Relaxed structures: I-4 Cu2ZnGeTe4(001) on F-43m InP(100)

2 cells of Cu2ZnGeTe4(001) on 4 of InP(100), with [1-10] along [01-1]; the film is strained by −1.8% and −1.8% in the plane and +2.3% along its normal. The learned potential PET-MAD placed the film on the substrate, for up to three pairs of terminations. DFT then relaxed up to 6 Å on each side of the interface, with the rest of the substrate held and the rest of the film rigid, and the same atoms of each slab alone.

The interface (16 Cu, 8 Ge, 32 In, 32 P, 32 Te and 8 Zn atoms), relaxed in r2SCAN+rVV10:
128
Lattice="0 8.3241 0 -8.3241 0 0 0 0 60.48" pbc="T T F"
In -0.001 0.005 7.444
In -4.163 4.167 7.444
P -4.161 1.784 7.65
P -8.323 5.946 7.65
P 0.001 2.387 7.652
P -4.161 6.549 7.652
In -6.242 2.08 9.205
In -2.084 2.08 9.206
In -6.247 6.242 9.206
In -2.08 6.242 9.205
P -6.236 4.16 10.693
P -2.088 4.161 10.693
P -6.25 8.323 10.693
P -2.074 8.322 10.693
In -4.162 0 12.157
In 0 0 12.157
In -4.162 4.162 12.157
In 0 4.162 12.157
P -4.162 2.081 13.628
P 0 2.081 13.628
P -4.162 6.243 13.628
P 0 6.243 13.628
In -6.243 2.081 15.1
In -2.081 2.081 15.1
In -6.243 6.243 15.1
In -2.081 6.243 15.1
P -6.243 0 16.571
P -2.081 0 16.571
P -6.243 4.162 16.571
P -2.081 4.162 16.571
In -4.162 0 18.043
In 0 0 18.043
In -4.162 4.162 18.043
In 0 4.162 18.043
P -4.162 2.081 19.514
P 0 2.081 19.514
P -4.162 6.243 19.514
P 0 6.243 19.514
In -6.243 2.081 20.986
In -2.081 2.081 20.986
In -6.243 6.243 20.986
In -2.081 6.243 20.986
P -6.243 0 22.457
P -2.081 0 22.457
P -6.243 4.162 22.457
P -2.081 4.162 22.457
In -4.162 0 23.928
In 0 0 23.928
In -4.162 4.162 23.928
In 0 4.162 23.928
P -8.323 2.082 25.384
P -4.162 2.058 25.416
P -0.001 6.242 25.385
P -4.161 6.266 25.417
In -6.261 2.16 26.873
In -2.062 2.164 26.869
In -6.262 6.158 26.869
In -2.062 6.163 26.874
P -1.983 0.004 28.337
P -6.341 8.319 28.336
P -6.045 4.161 28.395
P -2.278 4.162 28.395
In 0.001 4.162 29.425
Cu -4.161 4.16 29.604
Ge 0.001 8.322 29.651
In -4.162 8.322 29.805
Te -0.045 2.038 31.357
Te -4.106 2.256 31.358
Te -4.218 6.064 31.358
Te -8.28 6.285 31.358
Zn -6.168 2.043 32.872
Cu -2.095 2.072 32.867
Cu -6.229 6.248 32.868
Zn -2.156 6.276 32.873
Te -2.146 0.061 34.398
Te -1.987 4.119 34.372
Te -6.338 4.201 34.371
Te -6.179 8.258 34.398
Ge -4.163 4.159 35.918
Cu 0 4.157 35.919
Cu -4.162 8.319 35.919
Ge -0.001 8.321 35.918
Te -4.211 2.032 37.457
Te -8.275 2.124 37.456
Te -0.049 6.194 37.457
Te -4.113 6.286 37.456
Cu -6.244 2.082 38.968
Zn -2.08 2.082 38.969
Zn -6.242 6.244 38.969
Cu -2.081 6.244 38.968
Te -6.29 0.051 40.482
Te -6.196 4.113 40.482
Te -2.128 4.213 40.482
Te -2.033 8.275 40.482
Cu -4.162 4.157 42.019
Ge -0.001 4.159 42.019
Ge -4.163 8.321 42.019
Cu 0 8.319 42.019
Te -0.049 2.032 43.558
Te -4.113 2.124 43.556
Te -4.211 6.194 43.558
Te -8.275 6.286 43.556
Zn -6.242 2.082 45.069
Cu -2.081 2.082 45.068
Cu -6.244 6.244 45.068
Zn -2.08 6.244 45.069
Te -2.128 0.051 46.582
Te -2.033 4.113 46.583
Te -6.29 4.213 46.582
Te -6.196 8.275 46.583
Ge -4.163 4.159 48.119
Cu 0 4.157 48.12
Cu -4.162 8.319 48.12
Ge -0.001 8.321 48.119
Te -8.265 2.101 49.627
Te -0.135 6.204 49.603
Te -4.203 2.052 49.713
Te -4.173 6.292 49.696
Cu -6.264 2.091 51.215
Zn -2.064 2.202 51.207
Zn -6.312 6.075 51.21
Cu -2.124 6.314 51.278
Cu -8.261 7.514 51.884
Te -6.903 4.038 52.75
Te -1.416 4.253 52.737
Te -6.029 0.021 52.766
Te -1.999 0.19 52.967
Ge -3.907 6.645 53.058

The strained slab of I-4 Cu2ZnGeTe4(001) alone (16 Cu, 8 Ge, 32 Te and 8 Zn atoms), relaxed in r2SCAN+rVV10:
64
Lattice="0 8.3241 0 -8.3241 0 0 0 0 35.84" pbc="T T F"
Ge -7.092 4.304 6.931
Te -4.261 1.715 7.267
Te -8.285 6.543 7.341
Te -4.214 6.584 7.344
Te -0.193 2.199 7.489
Cu -4.853 4.136 7.892
Zn -6.323 1.79 8.837
Zn -2.133 6.258 8.809
Cu -2.415 2.221 8.878
Cu -6.233 6.08 8.893
Te -2.139 0.107 10.409
Te -2.031 4.166 10.434
Te -6.295 4.033 10.455
Te -6.181 8.102 10.475
Ge -4.164 4.152 11.968
Cu -0.001 4.151 11.968
Cu -4.163 8.313 11.968
Ge -0.002 8.314 11.968
Te -4.213 2.025 13.507
Te -8.276 2.118 13.505
Te -0.05 6.187 13.507
Te -4.114 6.279 13.505
Cu -6.245 2.075 15.017
Zn -2.082 2.075 15.018
Zn -6.244 6.237 15.018
Cu -2.083 6.237 15.017
Te -6.291 0.044 16.531
Te -6.197 4.106 16.532
Te -2.129 4.206 16.531
Te -2.035 8.268 16.532
Cu -4.163 4.151 18.069
Ge -0.002 4.152 18.068
Ge -4.164 8.314 18.068
Cu -0.001 8.313 18.069
Te -0.05 2.025 19.607
Te -4.114 2.118 19.606
Te -4.213 6.187 19.607
Te -8.276 6.279 19.606
Zn -6.244 2.075 21.118
Cu -2.083 2.075 21.117
Cu -6.245 6.237 21.117
Zn -2.082 6.237 21.118
Te -2.129 0.044 22.631
Te -2.035 4.106 22.632
Te -6.291 4.206 22.631
Te -6.197 8.268 22.632
Ge -4.164 4.152 24.168
Cu -0.001 4.151 24.169
Cu -4.163 8.313 24.169
Ge -0.002 8.314 24.168
Te -8.266 2.094 25.676
Te -0.136 6.197 25.652
Te -4.174 6.285 25.745
Te -4.204 2.045 25.762
Cu -6.265 2.084 27.264
Zn -2.065 2.195 27.256
Zn -6.313 6.068 27.259
Cu -2.125 6.307 27.327
Cu -8.262 7.507 27.933
Te -6.03 0.014 28.815
Te -6.904 4.031 28.799
Te -1.417 4.246 28.787
Te -2 0.183 29.017
Ge -3.908 6.638 29.107

The interface (16 Cu, 8 Ge, 32 In, 32 P, 32 Te and 8 Zn atoms), relaxed in r2SCAN+rVV10:
128
Lattice="0 8.3241 0 -8.3241 0 0 0 0 60.48" pbc="T T F"
P -4.158 2.026 6.523
P -8.32 6.188 6.523
In -5.768 2.087 8.346
In -1.606 6.25 8.346
In -2.56 2.091 8.356
In -6.722 6.253 8.356
P -6.248 0.008 9.757
P -2.081 0.005 9.754
P -6.243 4.167 9.754
P -2.086 4.17 9.757
In -0.002 4.137 11.248
In -4.164 8.3 11.248
In -0.003 0.025 11.252
In -4.165 4.187 11.252
P -4.162 2.081 12.717
P 0 2.081 12.717
P -4.162 6.243 12.717
P 0 6.243 12.717
In -6.243 2.081 14.188
In -2.081 2.081 14.188
In -6.243 6.243 14.188
In -2.081 6.243 14.188
P -6.243 0 15.66
P -2.081 0 15.66
P -6.243 4.162 15.66
P -2.081 4.162 15.66
In -4.162 0 17.131
In 0 0 17.131
In -4.162 4.162 17.131
In 0 4.162 17.131
P -4.162 2.081 18.603
P 0 2.081 18.603
P -4.162 6.243 18.603
P 0 6.243 18.603
In -6.243 2.081 20.074
In -2.081 2.081 20.074
In -6.243 6.243 20.074
In -2.081 6.243 20.074
P -6.243 0 21.546
P -2.081 0 21.546
P -6.243 4.162 21.546
P -2.081 4.162 21.546
In -4.162 0 23.017
In 0 0 23.017
In -4.162 4.162 23.017
In 0 4.162 23.017
P -4.162 2.081 24.489
P 0 2.081 24.489
P -4.162 6.243 24.489
P 0 6.243 24.489
In -6.238 2.095 25.888
In -6.227 6.232 25.912
In -2.086 2.081 26.026
In -2.11 6.239 26.052
P -6.287 0.018 27.269
P -6.202 4.146 27.317
P -2.179 0.022 27.603
P -2.112 4.137 27.612
In -8.217 4.159 28.9
In -8.288 8.225 28.871
In -4.402 0.169 28.98
In -4.289 4.027 29.045
P -7.492 2.012 30.055
Ge -7.393 6.219 30.244
P -5.007 6.263 30.267
Cu -5.36 2.067 30.702
Te -3.172 2.216 31.855
Te -3.892 6.438 32.427
Te -7.473 2.291 32.496
Te -0.136 6.328 32.524
Cu -3.736 0.402 33.636
Zn -3.782 4.076 33.645
Zn -7.826 0.077 33.849
Cu -7.916 4.347 33.925
Te -5.679 0.074 35.312
Te -1.727 0.213 35.28
Te -1.693 4.177 35.318
Te -5.823 4.315 35.306
Ge -5.846 2.192 36.842
Cu -1.683 2.191 36.842
Cu -5.845 6.353 36.842
Ge -1.684 6.354 36.842
Te -7.974 2.142 38.379
Te -3.719 2.24 38.38
Te -3.812 6.304 38.379
Te -7.881 6.403 38.38
Cu -7.932 0.111 39.891
Zn -3.769 0.11 39.892
Zn -7.931 4.272 39.892
Cu -3.77 4.273 39.891
Te -1.638 0.063 41.405
Te -5.9 0.157 41.405
Te -5.8 4.225 41.405
Te -1.738 4.319 41.405
Cu -5.845 2.191 42.943
Ge -1.684 2.192 42.942
Ge -5.846 6.354 42.942
Cu -1.683 6.353 42.943
Te -3.812 2.142 44.48
Te -7.881 2.24 44.481
Te -7.974 6.304 44.48
Te -3.719 6.403 44.481
Zn -7.931 0.11 45.992
Cu -3.77 0.111 45.991
Cu -7.932 4.273 45.991
Zn -3.769 4.272 45.992
Te -5.8 0.063 47.506
Te -1.738 0.157 47.505
Te -1.638 4.225 47.506
Te -5.9 4.319 47.505
Ge -5.846 2.192 49.042
Cu -1.683 2.191 49.043
Cu -5.845 6.353 49.043
Ge -1.684 6.354 49.042
Te -3.789 6.294 50.55
Te -7.891 6.488 50.526
Te -7.98 2.202 50.619
Te -3.739 2.232 50.636
Zn -3.889 0.093 52.13
Zn -7.763 4.341 52.133
Cu -3.778 4.293 52.138
Cu -8.001 0.153 52.201
Cu -0.877 6.29 52.807
Te -1.709 4.058 53.689
Te -5.725 4.932 53.673
Te -5.94 7.769 53.661
Te -1.877 0.028 53.891
Ge -0.008 1.936 53.981
